Relaxed crystal structures

PbGeTe2 (R3m), relaxed in r2SCAN+rVV10:
{"group": "R3m", "cell": {"a": 8.764, "c": 22.089}, "sites": [["Pb", "3a", 0, 0, 0], ["Ge", "3a", 0, 0, 0.4919], ["Ge", "9b", 0.1696, 0.8304, 0.3303], ["Pb", "9b", 0.1664, 0.8336, 0.8321], ["Te", "3a", 0, 0, 0.2663], ["Te", "3a", 0, 0, 0.7494], ["Te", "9b", 0.1565, 0.8435, 0.5948], ["Te", "9b", 0.1771, 0.8229, 0.0888]]}

Bi2Ge3Te6 (Cm), relaxed in r2SCAN+rVV10:
{"group": "Cm", "cell": {"a": 7.558, "b": 4.28, "c": 20.942, "beta": 97.31}, "sites": [["Ge", "2a", 0.025, 0, 0], ["Te", "2a", 0.345, 0, 0.0818], ["Te", "2a", 0.623, 0, 0.9192], ["Ge", "2a", 0.7383, 0, 0.1625], ["Ge", "2a", 0.2969, 0, 0.8375], ["Te", "2a", 0.0636, 0, 0.243], ["Te", "2a", 0.8992, 0, 0.7577], ["Bi", "2a", 0.4453, 0, 0.3438], ["Bi", "2a", 0.5497, 0, 0.6561], ["Te", "2a", 0.7932, 0, 0.4282], ["Te", "2a", 0.1748, 0, 0.5717]]}

Pb3SnGe4Te8 (R3m), relaxed in r2SCAN+rVV10:
{"group": "R3m", "cell": {"a": 8.704, "c": 22.131}, "sites": [["Sn", "3a", 0, 0, -0.001], ["Pb", "9b", 0.1665, 0.8335, 0.3365], ["Ge", "3a", 0, 0, 0.5012], ["Ge", "9b", 0.1671, 0.8329, 0.8369], ["Te", "3a", 0, 0, 0.2541], ["Te", "3a", 0, 0, 0.7714], ["Te", "9b", 0.1692, 0.8308, 0.5888], ["Te", "9b", 0.1665, 0.8335, 0.1041]]}

PbGeTe2 (R3m), relaxed in r2SCAN+rVV10:
{"group": "R3m", "cell": {"a": 4.362, "c": 44.406}, "sites": [["Pb", "3a", 0, 0, 0], ["Te", "3a", 0, 0, 0.3839], ["Pb", "3a", 0, 0, 0.7576], ["Te", "3a", 0, 0, 0.1421], ["Ge", "3a", 0, 0, 0.5082], ["Te", "3a", 0, 0, 0.8842], ["Ge", "3a", 0, 0, 0.2504], ["Te", "3a", 0, 0, 0.6258]]}

Pb3SnGe4Te8 (Cm), relaxed in r2SCAN+rVV10:
{"group": "Cm", "cell": {"a": 19.367, "b": 4.352, "c": 15.078, "beta": 130.49}, "sites": [["Sn", "2a", 0, 0, 0], ["Pb", "2a", 0.5026, 0, 0.7511], ["Pb", "2a", 0.0026, 0, 0.5018], ["Pb", "2a", 0.5033, 0, 0.2522], ["Te", "2a", 0.1539, 0, 0.9614], ["Te", "2a", 0.6558, 0, 0.7125], ["Te", "2a", 0.1569, 0, 0.4639], ["Te", "2a", 0.6524, 0, 0.2081], ["Ge", "2a", 0.2531, 0, 0.879], ["Ge", "2a", 0.7548, 0, 0.6285], ["Ge", "2a", 0.2529, 0, 0.3742], ["Ge", "2a", 0.7518, 0, 0.127], ["Te", "2a", 0.3842, 0, 0.8226], ["Te", "2a", 0.8791, 0, 0.5647], ["Te", "2a", 0.3793, 0, 0.3149], ["Te", "2a", 0.8823, 0, 0.0649]]}

MgSn3Ge4Te8 (R3m), relaxed in r2SCAN+rVV10:
{"group": "R3m", "cell": {"a": 8.592, "c": 21.4}, "sites": [["Mg", "3a", 0, 0, 0.006], ["Sn", "9b", 0.1674, 0.8326, 0.3364], ["Ge", "3a", 0, 0, 0.5048], ["Ge", "9b", 0.1671, 0.8329, 0.8365], ["Te", "3a", 0, 0, 0.2558], ["Te", "3a", 0, 0, 0.7669], ["Te", "9b", 0.1708, 0.8292, 0.5919], ["Te", "9b", 0.1618, 0.8382, 0.0984]]}

CaSn3Ge4Te8 (Cm), relaxed in r2SCAN+rVV10:
{"group": "Cm", "cell": {"a": 19.064, "b": 4.329, "c": 15.039, "beta": 130.9}, "sites": [["Ca", "2a", 0.008, 0, 0.0067], ["Sn", "2a", 0.4983, 0, 0.7484], ["Sn", "2a", -0.0034, 0, 0.4935], ["Sn", "2a", 0.4955, 0, 0.2446], ["Te", "2a", 0.1431, 0, 0.9533], ["Te", "2a", 0.6433, 0, 0.7021], ["Te", "2a", 0.1429, 0, 0.4534], ["Te", "2a", 0.644, 0, 0.204], ["Ge", "2a", 0.2514, 0, 0.8648], ["Ge", "2a", 0.7487, 0, 0.6226], ["Ge", "2a", 0.2489, 0, 0.3784], ["Ge", "2a", 0.7481, 0, 0.1186], ["Te", "2a", 0.377, 0, 0.8148], ["Te", "2a", 0.8767, 0, 0.564], ["Te", "2a", 0.3763, 0, 0.3143], ["Te", "2a", 0.8761, 0, 0.064]]}

MgSn6Ge7Te14 (R3), relaxed in r2SCAN+rVV10:
{"group": "R3", "cell": {"a": 11.398, "c": 21.63}, "sites": [["Mg", "3a", 0, 0, 0.0051], ["Sn", "9b", 0.1412, 0.4273, 0], ["Sn", "9b", 0.4267, 0.2849, -0.0005], ["Ge", "3a", 0, 0, 0.4991], ["Ge", "9b", 0.152, 0.4311, 0.502], ["Ge", "9b", 0.4315, 0.2838, 0.4991], ["Te", "3a", 0, 0, 0.2552], ["Te", "9b", 0.1437, 0.4277, 0.2541], ["Te", "9b", 0.4387, 0.2892, 0.2577], ["Te", "3a", 0, 0, 0.7659], ["Te", "9b", 0.1489, 0.4368, 0.763], ["Te", "9b", 0.4276, 0.2858, 0.7657]]}
